Relaxed structures: Pt(111) on SnO2(110) (rutile structure)

The metal film is strained to fit the substrate, and the learned potential PET-MAD placed it. DFT then relaxed the substrate's upper half and the film's two nearest planes, with the rest of the film rigid.

The substrate's slab alone (36 O and 18 Sn atoms), relaxed in r2SCAN+rVV10:
54
Lattice="-6.7118 3.1974 0 -6.7118 -6.3949 0 0 0 29.1229" pbc="T T F"
O -10.069 -3.197 5.5
O -3.357 -3.197 5.5
O -3.357 0 5.5
O -7.956 -4.796 6.657
O -5.468 -4.796 6.657
Sn -10.068 -1.599 6.673
O -7.956 -1.599 6.657
O -5.468 -1.599 6.657
Sn -3.356 -1.599 6.673
O -7.956 1.599 6.657
O -5.468 1.599 6.657
Sn -3.356 1.599 6.673
Sn -6.712 -3.198 6.886
Sn -6.712 0 6.886
Sn 0 0 6.886
O -10.067 -3.198 8.12
O -3.355 -3.198 8.12
O -3.355 0 8.12
O -6.712 -3.197 8.879
O -6.712 0 8.879
O 0 0 8.879
O -8.764 -4.796 10.178
Sn -6.712 -4.796 10.178
Sn -10.068 -3.197 10.178
Sn -3.356 -3.197 10.178
O -11.371 -1.599 10.178
O -8.764 -1.599 10.178
Sn -6.712 -1.599 10.178
O -4.66 -1.599 10.178
O -2.052 -1.599 10.178
Sn -3.356 0 10.178
Sn -6.712 1.599 10.178
O -4.66 1.599 10.178
O -6.712 -3.197 11.476
O -6.712 0 11.476
O 0 0 11.476
O -10.069 -3.198 12.235
O -3.357 -3.198 12.235
O -3.357 0 12.235
Sn -6.713 -3.198 13.468
Sn -6.713 0 13.468
Sn -0.001 0 13.468
O -7.957 -4.796 13.697
O -5.469 -4.796 13.698
Sn -10.069 -1.599 13.682
O -7.957 -1.599 13.697
O -5.469 -1.599 13.698
Sn -3.357 -1.599 13.682
O -7.957 1.599 13.697
O -5.469 1.599 13.698
Sn -3.357 1.599 13.682
O -10.068 -3.197 14.854
O -3.357 -3.197 14.854
O -3.357 0 14.854

The strained film alone (40 Pt atoms), relaxed in r2SCAN+rVV10:
40
Lattice="-6.7118 3.1974 0 -6.7118 -6.3949 0 0 0 29.1229" pbc="T T F"
Pt -10.151 -3.95 16.953
Pt -7.466 -3.311 16.953
Pt -4.782 -2.672 16.953
Pt -12.165 -2.032 16.953
Pt -9.48 -1.393 16.953
Pt -6.795 -0.753 16.953
Pt -4.11 -0.114 16.953
Pt -1.426 0.526 16.953
Pt -8.809 1.165 16.953
Pt -6.124 1.805 16.953
Pt -7.005 -4.798 19.267
Pt -11.704 -3.519 19.267
Pt -9.019 -2.88 19.267
Pt -6.334 -2.24 19.267
Pt -3.649 -1.601 19.267
Pt -11.032 -0.961 19.267
Pt -8.348 -0.322 19.267
Pt -5.663 0.318 19.267
Pt -2.978 0.957 19.267
Pt -7.676 2.236 19.267
Pt -8.578 -4.363 21.564
Pt -5.893 -3.723 21.564
Pt -13.276 -3.084 21.564
Pt -10.592 -2.444 21.564
Pt -7.907 -1.805 21.564
Pt -5.222 -1.165 21.564
Pt -2.537 -0.526 21.564
Pt -9.92 0.114 21.564
Pt -7.236 0.753 21.564
Pt -4.551 1.393 21.564
Pt -10.144 -3.936 23.831
Pt -7.459 -3.297 23.831
Pt -4.775 -2.658 23.831
Pt -12.158 -2.018 23.831
Pt -9.473 -1.379 23.831
Pt -6.788 -0.739 23.831
Pt -4.103 -0.1 23.831
Pt -1.419 0.54 23.831
Pt -8.802 1.179 23.831
Pt -6.117 1.819 23.831
